Relaxed surfaces of VB2 (P6/mmm)

Miller indices refer to the conventional cell with roughly a = 3.0 Å, c = 3.1 Å. A slab's termination, or an adsorbate's site, needn't be the most stable one. Unless it was free, the lattice is the bulk crystal's, which may come from another functional.

A (10-11) slab (14 B and 7 V atoms), relaxed in r2SCAN:
21
Lattice="2.9856 0 0 1.4928 3.97 0 0 0 26.9864" pbc="T T F"
B 1.493 0.595 7.319
V 2.986 2.233 7.723
B 1.493 3.933 7.688
B 1.493 2.881 9.214
V 1.493 0.607 9.589
B 2.986 2.309 9.891
B 2.986 1.185 11.2
V 1.493 2.889 11.541
B 1.493 0.621 11.851
B 2.986 3.469 13.163
V 2.986 1.204 13.493
B 1.493 2.91 13.823
B 1.493 1.787 15.135
V 2.986 3.489 15.445
B 2.986 1.224 15.786
B 2.986 0.099 17.096
V 1.493 1.801 17.397
B 2.986 3.497 17.772
V 2.986 0.175 19.263
B 2.986 2.445 19.298
B 1.493 1.813 19.667
